Relaxed structures: amorphous Sb35As5Se48Te12

A learned potential made each cell by melting and quenching, and DFT then relaxed it at 0 K.

A cell of the glass, with its volume free (5 As, 35 Sb, 48 Se and 12 Te atoms), relaxed in r2SCAN+rVV10:
100
Lattice="14.6689 0 0 0 14.6689 0 0 0 14.6689" pbc="T T T"
Sb 1.062 6.654 0.096
Sb 12.046 8.019 0.392
Te 3.926 10.538 0.648
Se 0.696 4.076 0.709
Se 6.863 5.646 0.665
Sb 8.632 14.563 0.659
Se 7.488 12.158 1.107
As 12.934 12.882 1.155
Se 10.75 5.884 1.389
Sb 5.186 13.449 1.447
Se 6.489 1.146 1.483
Sb 0.909 0.015 1.642
Se 3.162 1.367 1.594
Se 12.721 2.171 1.872
Se 14.294 7.653 1.944
As 7.831 7.303 2.045
Sb 10.164 2.714 2.437
Te 10.454 9.581 2.469
Se 1.854 12.553 2.665
Se 5.749 8.369 2.802
Se 9.747 0.176 3.011
As 11.595 11.786 3.121
Sb 13.766 4.082 3.382
Se 4.773 4.545 3.655
Se 13.621 10.673 3.747
Sb 7.245 10.373 3.881
Se 8.292 5.958 4.059
Te 5.029 12.173 4.176
Se 1.101 2.668 4.276
Se 13.54 14.226 4.446
Sb 6.69 2.986 4.451
As 0.435 12.43 4.69
Sb 5.922 6.404 5.089
Se 12.501 6.897 5.142
Se 4.979 1.263 5.25
Te 11.955 2.957 5.378
Se 9.483 12.217 5.472
Se 1.466 8.9 5.552
Sb 6.861 14.121 5.553
Sb 10.04 7.868 5.846
Sb 14.573 1.322 6.195
Se 2.221 14.517 6.166
Se 7.133 9.268 6.288
Sb 13.638 9.328 6.516
Te 0.882 4.554 6.75
Sb 10.69 14.198 6.877
Se 8.764 1.209 7.125
Te 6.697 4.336 7.134
Sb 12.473 5.17 7.136
Sb 3.074 7.988 7.321
Se 4.17 4.091 7.537
Se 9.776 5.909 7.528
Sb 2.206 11.738 7.579
Se 14.197 11.801 7.616
Sb 8.695 11.023 7.699
Se 10.836 9.506 7.821
Te 5.754 12.909 7.889
Sb 3.686 0.355 8.322
As 1.276 6.415 8.576
Se 12.543 2.276 8.972
Te 13.788 7.82 9.041
Se 2.886 9.733 9.189
Se 10.348 12.999 9.161
Sb 10.125 3.105 9.657
Se 2.406 13.201 9.732
Sb 8.161 14.489 9.847
Se 6.044 1.994 10.128
Te 1.913 2.145 10.209
Se 7.368 9.508 10.191
Sb 4.111 4.006 10.257
Sb 5.658 7.522 10.289
Sb 14.299 10.816 10.393
Sb 9.65 7.176 10.515
Sb 14.102 3.664 10.621
Se 2.164 6.123 10.729
Se 7.495 5.729 10.915
Se 12.032 9.809 11.121
Se 11.081 5.029 11.238
Se 13.535 13.175 11.255
Se 9.719 1.29 11.447
Sb 5.943 11.376 11.464
Se 7.912 12.918 12.049
Sb 11.607 12.069 12.541
Se 13.554 2.07 12.583
Se 4.563 8.03 12.553
Sb 6.322 1.802 12.75
Te 13.655 6.541 12.828
Te 0.875 9.7 12.884
Se 4.54 14.543 12.913
Sb 2.669 11.791 13.095
Te 9.554 8.309 13.201
Se 4.572 3.637 13.367
Sb 2.737 1.642 13.669
Sb 6.212 9.662 13.839
Se 1.062 13.8 13.808
Sb 9.123 5.438 13.999
Sb 12.93 3.917 14.318
Se 11.824 14.324 14.402
Se 13.085 10.922 14.461
Se 9.678 2.674 14.579

A cell of the glass, with its volume free (5 As, 35 Sb, 48 Se and 12 Te atoms), relaxed in r2SCAN+rVV10:
100
Lattice="14.5986 0 0 0 14.5986 0 0 0 14.5986" pbc="T T T"
Se 10.553 13.169 0.178
Se 10.566 4.951 0.443
Sb 13.019 9.498 0.379
Sb 3.682 12.99 0.401
Se 13.491 0.451 0.663
Se 4.024 4.434 1.119
Se 6.784 12.417 1.136
Sb 1.396 5.105 1.241
Se 4.603 0.721 1.304
Te 10.263 8.932 1.362
Se 13.273 11.872 1.643
Se 7.14 6.712 1.981
Sb 6.674 9.853 2.096
Sb 0.556 1.618 2.185
Sb 11.712 6.505 2.232
Sb 8.795 4.163 2.324
Se 1.892 13.422 2.306
Te 10.321 1.642 2.387
Se 13.913 4.001 2.383
As 0.89 11.309 2.706
Se 1.467 7.296 2.81
Sb 6.422 14.314 2.843
Sb 5.061 5.612 3.22
Se 4.47 9.538 3.444
Sb 11.18 11.218 3.456
Se 6.228 3.351 3.982
Se 10.223 5.891 4.161
Se 12.424 9.023 4.161
Se 4.533 13.162 4.382
Se 13.955 0.777 4.46
Sb 11.281 0.952 4.937
Se 2.588 4.06 4.883
Se 7.795 11.321 4.902
As 8.555 9.026 5.022
Se 0.505 11.905 5.02
Sb 2.065 6.542 5.212
Sb 0.122 9.385 5.439
Sb 14.443 3.472 5.542
Sb 5.259 10.952 5.536
Se 14.034 6.279 5.728
Se 8.399 1.214 5.946
Se 11.267 12.02 5.963
Te 11.504 3.524 6.193
Sb 5.057 0.671 6.278
Sb 7.567 3.83 6.25
Se 5.822 6.43 6.498
Sb 10.682 9.608 6.731
As 7.198 8.352 7.047
Se 2.628 0.687 7.132
Se 13.98 9.508 7.91
Se 5.951 2.705 8.049
Se 5.859 13.426 7.987
Sb 2.801 3.231 8.072
Se 0.207 3.36 8.13
Se 8.87 6.994 8.089
Te 3.01 10.042 8.109
Sb 14.422 6.935 8.452
Sb 8.126 1.035 8.594
Te 11.215 14.576 8.64
Se 9.254 10.75 8.688
Se 11.936 6.133 8.846
Sb 11.605 2.782 8.978
Se 2.919 6.104 8.977
Se 9.089 3.452 9.084
Te 5.525 10.055 9.28
Sb 5.37 6.538 9.36
Sb 4.105 14.125 9.904
Sb 9.86 8.588 9.981
Se 0.61 12.379 10.384
Se 2.512 2.523 10.62
Se 0.02 8.079 11.045
Sb 2.048 10.23 10.975
Se 6.178 4.685 11.154
Se 5.996 0.815 11.274
As 12.068 6.235 11.297
Se 13.663 4.449 11.368
Te 4.716 11.727 11.426
Te 8.595 12.853 11.516
Sb 11.478 14.102 11.471
Se 13.918 1.016 11.572
Se 9.787 5.299 11.594
Sb 1.517 6.033 11.769
Te 7.794 8.71 11.821
Se 3.687 7.763 12.079
Sb 4.587 2.834 12.162
Se 10.34 1.631 12.436
Te 12.04 10.316 12.468
Sb 0.307 13.378 12.78
Se 2.687 14.437 13.025
As 9.267 6.808 13.417
Sb 13.364 2.642 13.649
Sb 9.5 11.013 13.558
Sb 8.68 0.055 13.764
Sb 6.698 5.976 13.906
Te 1.439 10.541 14.045
Se 1.355 3.01 14.107
Se 0.45 6.798 14.138
Se 5.611 9.614 14.33
Sb 3.303 8.355 14.544
Te 7.126 3.285 14.558

A cell of the glass, with its volume free (5 As, 35 Sb, 48 Se and 12 Te atoms), relaxed in r2SCAN+rVV10:
100
Lattice="14.6007 0 0 0 14.6007 0 0 0 14.6007" pbc="T T T"
Sb 11.285 3.275 0.056
Se 5.629 10.344 0.239
Sb 0.596 6.088 0.336
Se 11.934 6.362 0.259
Te 5.698 3.844 0.708
Se 9.094 8.996 0.806
Se 3.114 6.432 0.898
Sb 3.123 10.781 0.877
Se 0.168 8.535 1.115
Sb 7.486 5.943 1.258
Sb 11.393 8.484 1.798
As 9.742 14.49 1.81
Te 11.133 12.239 1.867
Sb 2.909 2.005 2.031
Se 5.199 13.792 2.041
Sb 14.023 13.116 2.224
Se 13.125 1.422 2.266
Se 10.079 3.413 2.382
Sb 2.408 8.412 2.463
Se 5.705 7.344 2.597
Sb 7.303 12.388 2.672
Sb 6.816 2.326 2.897
Se 1.342 3.788 3.087
Se 1.751 0.018 3.331
As 10.999 1.405 3.361
Sb 12.815 5.493 3.598
Se 0.564 11.083 3.557
Se 10.687 6.992 3.887
Sb 7.58 8.584 3.974
Se 4.519 2.403 4.117
Se 6.077 10.717 4.319
Se 7.665 4.264 4.426
Sb 0.11 1.925 4.548
Se 8.324 13.989 4.467
Se 12.312 13.173 4.585
Se 14.493 7.126 4.762
Sb 12.939 10.555 4.866
Sb 5.405 5.477 5.066
Te 12.663 3.775 5.822
Te 9.822 10.003 5.97
Se 4.582 13.432 5.983
Sb 1.24 5.393 6.21
Se 3.073 7.248 6.167
Se 6.803 7.42 6.183
Se 2.972 10.744 6.155
Sb 1.912 13.472 6.402
Sb 7.877 12.099 6.622
Te 13.384 14.519 6.565
Sb 4.947 1.231 6.868
Te 2.069 1.772 6.954
Sb 9.977 1.356 7.241
Te 10.369 5.914 7.206
Sb 1.371 8.983 7.175
Te 13.412 11.255 7.632
Te 4.711 4.479 7.787
Se 7.879 2.885 7.939
Sb 9.912 8.528 8.38
Te 9.714 13.425 8.425
Se 6.885 10.421 8.614
Sb 3.914 11.489 8.631
Se 0.506 5.913 8.675
Te 12.703 8.93 8.917
Sb 5.078 7.033 9.019
Se 1.833 13.123 8.978
Se 11.517 2.354 9.074
Se 5.206 0.29 9.326
Sb 0.218 3.456 9.527
Sb 9.796 4.359 9.532
Te 2.565 9.185 9.737
Sb 6.368 2.44 10.132
Se 7.53 6.464 10.151
Sb 7.364 12.08 10.601
Se 2.548 3.126 10.689
Se 14.187 0.408 10.834
Se 11.825 6.027 10.899
Se 8.439 1.344 11.256
Se 4.196 6.338 11.381
Se 4.793 11.904 11.466
Sb 2.085 0.79 11.699
Se 8.482 9.996 11.692
Se 11.524 12.807 11.776
Sb 13.528 11.245 11.95
Sb 13.649 4.467 12.026
As 6.347 5.428 11.998
Se 0.689 6.414 12.361
As 4.878 9.706 12.588
Sb 10.194 6.799 12.949
Se 2.549 9.626 13.211
Sb 13.528 0.188 13.323
Se 4.851 1.023 13.33
Se 12.094 9.539 13.313
Se 9.283 4.355 13.389
Sb 10.017 11.135 13.522
Se 6.919 7.148 13.597
Sb 7.55 1.301 13.695
Se 7.518 13.257 13.764
Se 0.958 1.827 13.896
Se 0.263 12.564 13.939
Se 10.391 0.797 14.169
As 5.115 13.334 14.172

A cell of the glass, with its volume free (5 As, 35 Sb, 48 Se and 12 Te atoms), relaxed in r2SCAN+rVV10:
100
Lattice="14.5548 0 0 0 14.5548 0 0 0 14.5548" pbc="T T T"
Se 0.038 2.504 0.44
Se 5.941 1.232 0.563
Sb 12.696 0.712 0.803
Se 6.256 4.975 1.147
Se 12.203 5.331 1.115
Se 14.112 8.512 1.3
Se 9.24 13.556 1.314
Se 5.884 12.383 1.448
Se 3.618 3.326 1.492
Se 2.643 13.927 1.51
Te 9.438 2.572 1.686
Sb 9.743 5.954 1.844
Sb 14.142 11.117 1.772
Sb 8.172 11.158 1.817
Se 4.229 8.275 2.035
Se 10.247 8.524 1.998
Sb 1.736 1.684 2.289
Se 0.809 5.257 2.606
Se 13.834 14.013 2.812
As 5.995 9.245 3.242
Sb 1.691 8.254 3.341
Sb 7.591 1.249 3.371
As 13.101 5.164 3.378
Se 12.137 10.87 3.59
Se 1.548 10.901 3.715
Te 12.594 2.538 3.763
Sb 11.464 13.434 4.054
Se 6.464 3.521 4.173
Se 6.989 7.27 4.242
Se 8.664 12.095 4.638
Sb 2.591 4.857 4.722
Se 3.523 1.619 5.016
Sb 4.022 13.287 5.01
As 10.379 3.28 5.083
Se 13.888 8.091 5.108
Sb 9.098 8.564 5.153
Se 9.394 1.108 5.354
Se 10.705 6.563 5.372
Se 3 7.373 5.493
Te 4.889 10.274 5.495
Sb 13.949 10.645 5.776
Se 0.487 4.143 6.028
Sb 1.242 1.484 6.262
Se 12.549 13.708 6.428
Sb 5.875 2.627 6.545
Sb 7.18 11.583 6.656
Se 5.854 13.905 6.712
Se 2.121 13.176 6.814
Se 11.53 3.558 7.212
Se 11.532 10.004 7.185
Se 7.738 4.603 7.332
Sb 0.704 7.301 7.295
Te 4.001 4.537 7.548
Se 8.398 8.708 7.748
Sb 10.329 5.821 7.843
Sb 10.699 12.432 7.826
Se 0.914 9.762 7.995
Sb 6.177 7.407 8.227
Sb 2.008 2.796 8.706
Se 8.472 1.215 8.861
Te 12.843 6.752 9.119
Sb 3.582 13.166 9.085
Te 4.878 9.84 9.17
Se 14.447 0.554 9.605
Sb 7.611 3.652 9.744
Sb 12.656 9.576 9.773
Te 4.023 1.262 9.96
Se 2.587 7.067 9.985
Se 11.839 12.639 10.103
Te 7.819 12.092 10.186
Te 0.985 12.858 10.282
Sb 11.122 1.958 10.358
Se 7.277 6.689 10.54
Se 9.948 4.284 10.696
Sb 2.26 9.564 10.712
Sb 7.589 0.239 11.113
Se 10.44 9.122 11.115
Sb 0.641 6.251 11.598
Se 14.423 8.666 12.021
Sb 6.145 10.458 11.984
Sb 0.194 1.469 12.136
Se 12.806 3.145 12.059
Se 5.036 4.108 12.217
Sb 10.137 11.5 12.156
Te 4.81 12.976 12.248
Sb 5.297 6.72 12.328
Te 9.955 0.629 12.588
Se 3.305 9.607 13.243
Se 13.661 13.874 13.276
Sb 2.322 13.638 13.478
Sb 2.841 3.631 13.587
Se 9.103 6.052 13.823
Se 8.203 10.18 13.761
Se 1.583 11.113 13.806
Te 2.271 6.344 13.968
Sb 7.529 3.196 14.205
Se 12 11.118 14.219
As 6.958 6.957 14.547
Sb 11.889 8.545 14.478
As 7.171 13.779 14.509

A cell of the glass, with its volume free (5 As, 35 Sb, 48 Se and 12 Te atoms), relaxed in r2SCAN+rVV10:
100
Lattice="14.6675 0 0 0 14.6675 0 0 0 14.6675" pbc="T T T"
Se 0.266 7.013 0.181
Se 9.36 13.96 0.24
Sb 0.325 9.666 0.437
As 11.755 14.399 0.367
Te 0.771 13.598 0.503
Sb 6.725 10.763 0.862
Se 3.754 2.09 1.193
Te 7.65 5.24 1.159
Sb 10.234 4.109 1.58
Sb 3.299 14.152 1.675
Se 5.73 8.553 1.827
Se 12.127 12.512 1.78
Te 0.404 3.99 2.033
Te 11.982 9.254 2.008
Sb 6.634 2.084 2.099
Sb 12.818 6.589 2.444
Se 3.64 5.355 2.532
Se 6.568 14.136 2.562
Se 8.492 11.001 2.745
Sb 9.151 13.537 2.773
Sb 8.536 7.32 2.857
Se 9.287 2.126 3.14
Te 13.072 2.374 3.083
As 2.7 3.201 3.125
Sb 14.534 13.473 3.187
Se 0.856 11.081 3.717
Se 10.557 5.887 3.894
Se 2.276 14.659 3.941
Se 4.438 11.608 4.241
Se 14.401 7.447 4.356
Sb 5.742 9.118 4.453
Sb 13.382 9.808 4.483
Te 5.692 2.697 4.676
Se 7.084 6.626 4.915
Sb 4.289 5.739 5.077
Se 3.458 8.221 5.084
Sb 6.569 12.727 5.26
Sb 8.381 3.4 5.386
As 13.247 3.78 5.37
As 0.497 2.12 5.685
Se 1.738 5.091 5.853
Sb 9.092 9.626 5.911
Sb 11.135 0.471 6.361
Se 8.454 0.972 6.484
Sb 2.927 12.61 6.462
Se 14.141 0.139 6.582
Se 11.394 3.047 6.679
Se 4.999 14.194 6.655
Se 10.717 11.438 6.896
Se 6.997 10.622 7.157
Se 0.729 8.84 7.32
Te 2.262 3.05 7.44
Se 9.657 7.577 7.379
Sb 12.101 8.438 7.807
Se 12.912 5.989 8.122
Se 7.761 4.307 8.271
Sb 0.822 6.464 8.282
Se 3.792 11.044 8.316
Se 14.396 11.884 8.35
Sb 8.837 12.661 8.325
Se 2.362 0.149 8.567
Sb 6.537 1.727 8.765
Te 4.139 6.28 8.802
Te 11.126 14.513 9.089
Sb 14.449 14.402 9.222
Se 13.867 2.92 9.401
Sb 1.544 10.379 9.426
Se 6.139 13.763 9.803
Sb 6.555 5.625 10.096
Se 4.471 2.765 10.254
Se 7.741 7.984 10.357
Se 11.726 8.701 10.381
As 11.422 11.086 10.464
Se 10.941 5.004 10.649
Se 9.015 11.335 10.558
Se 8.153 1.957 10.811
Se 0.929 7.232 10.98
Sb 3.355 0.097 11.064
Sb 1.156 3.635 11.16
Sb 12.142 2.829 11.337
Sb 3.441 7.062 11.476
Se 5.431 10.723 11.594
Se 1.904 12.483 11.66
Sb 7.437 14.355 11.943
Se 1.295 1.282 12.238
Sb 5.769 3.205 12.462
Sb 6.407 8.488 12.546
Sb 9.243 5.124 12.636
Sb 13.319 6.743 12.754
Se 13.86 9.921 12.768
Se 12.345 13.602 12.827
Se 13.902 4.031 13.049
Sb 11.577 11.141 13.17
Te 3.381 4.789 13.275
Sb 3.679 11.603 13.346
Se 5.488 0.732 13.46
Te 9.607 2.576 13.799
Se 8.367 9.54 13.928
Se 2.726 9.301 13.955
Te 10.853 6.788 14.307

A cell of the glass, with its volume free (5 As, 35 Sb, 48 Se and 12 Te atoms), relaxed in r2SCAN+rVV10:
100
Lattice="14.5926 0 0 0 14.5926 0 0 0 14.5926" pbc="T T T"
Se 3.356 4.555 0.058
Sb 10.12 5.031 0.372
Sb 0.966 5.806 0.576
Se 7.797 9.641 0.639
Sb 2.278 2.467 1.312
Se 12.639 6.665 1.286
Se 7.879 5.794 1.505
Se 0.317 11.774 1.636
Se 11.337 12.572 1.586
Sb 10.924 0.596 1.708
Sb 8.183 12.292 1.651
Sb 5.418 9.875 1.767
Se 8.214 0.511 1.997
Se 13.969 1.095 2.011
Te 2.363 8.063 1.959
Se 5.659 12.387 2.427
Se 10.587 3.619 2.486
Te 4.549 1.689 2.88
Sb 13.681 8.61 2.914
Te 1.179 4.434 3.074
Se 11.082 9.255 3.203
As 2.025 11.164 3.23
Se 4.797 5.712 3.352
Sb 13.006 3.045 3.655
Sb 9.064 6.608 3.706
Se 2.294 13.66 3.67
As 7.392 3.127 4.139
Sb 11.336 11.69 4.079
Sb 14.124 14.14 4.109
Se 7.354 8.467 4.39
Te 11.2 0.796 4.533
As 5.006 3.634 4.542
Se 8.872 12.245 4.551
Se 14.081 6.821 4.709
Se 0.385 10.623 4.871
Se 3.905 9.075 5.331
Se 0.432 1.633 5.502
Sb 5.477 6.984 5.532
Se 8.235 4.894 5.597
Se 7.27 1.342 5.741
Sb 3.257 0.004 5.97
Te 5.096 12.409 6.34
Sb 1.572 8.494 6.466
Se 12.745 4.391 6.582
Sb 11.748 6.866 6.654
Sb 8.384 11.001 6.952
Se 10.846 9.963 7.113
Se 12.274 13.502 7.231
Sb 6.323 3.169 7.462
Te 2.559 5.764 7.469
Se 1.636 13.521 7.751
Sb 14.232 0.61 7.863
Te 11.093 2.963 7.949
Sb 13.05 11.139 7.888
Se 9.699 6.448 8.392
Se 13.549 7.658 8.45
Te 8.557 13.308 8.515
As 5.942 13.669 8.506
Se 1.787 10.089 8.625
As 4.186 10.125 8.765
Te 3.698 2.604 8.953
Se 6.402 5.841 8.971
Sb 0.034 5.321 9.177
Se 7.392 9.457 9.26
Te 8 2.088 9.431
Sb 4.031 5.505 9.976
Sb 9.682 8.502 10.021
Te 4.698 12.21 10.331
Te 11.56 4.224 10.376
Se 12.488 11.089 10.478
Se 0.288 2.025 10.587
Se 4.039 8.443 10.565
Se 11.344 0.119 10.673
Sb 7.845 4.591 10.864
Sb 14.307 12.987 10.996
Sb 5.17 1.497 11.152
Se 1.002 6.265 11.393
Sb 14.091 8.67 11.419
Sb 6.328 9.043 11.88
Sb 12.694 2.087 11.976
Se 11.992 7.188 11.988
Se 1.605 11.473 12.046
Se 8.421 7.414 12.121
Se 5.7 3.841 12.244
Sb 1.974 3.37 12.341
Se 7.742 0.024 12.518
Se 9.741 11.476 12.465
Sb 10.294 13.967 12.93
Se 3.28 1.098 12.956
Se 13.75 13.743 13.394
Se 9.342 2.963 13.487
Sb 7.341 11.709 13.505
Se 5.158 7.348 13.727
Sb 2.868 8.57 13.797
Se 13.821 9.711 13.824
Se 0 3.327 14.014
Sb 11.599 8.458 14.246
Sb 1.59 12.965 14.213
Se 4.034 10.86 14.299
Sb 7.255 1.74 14.467
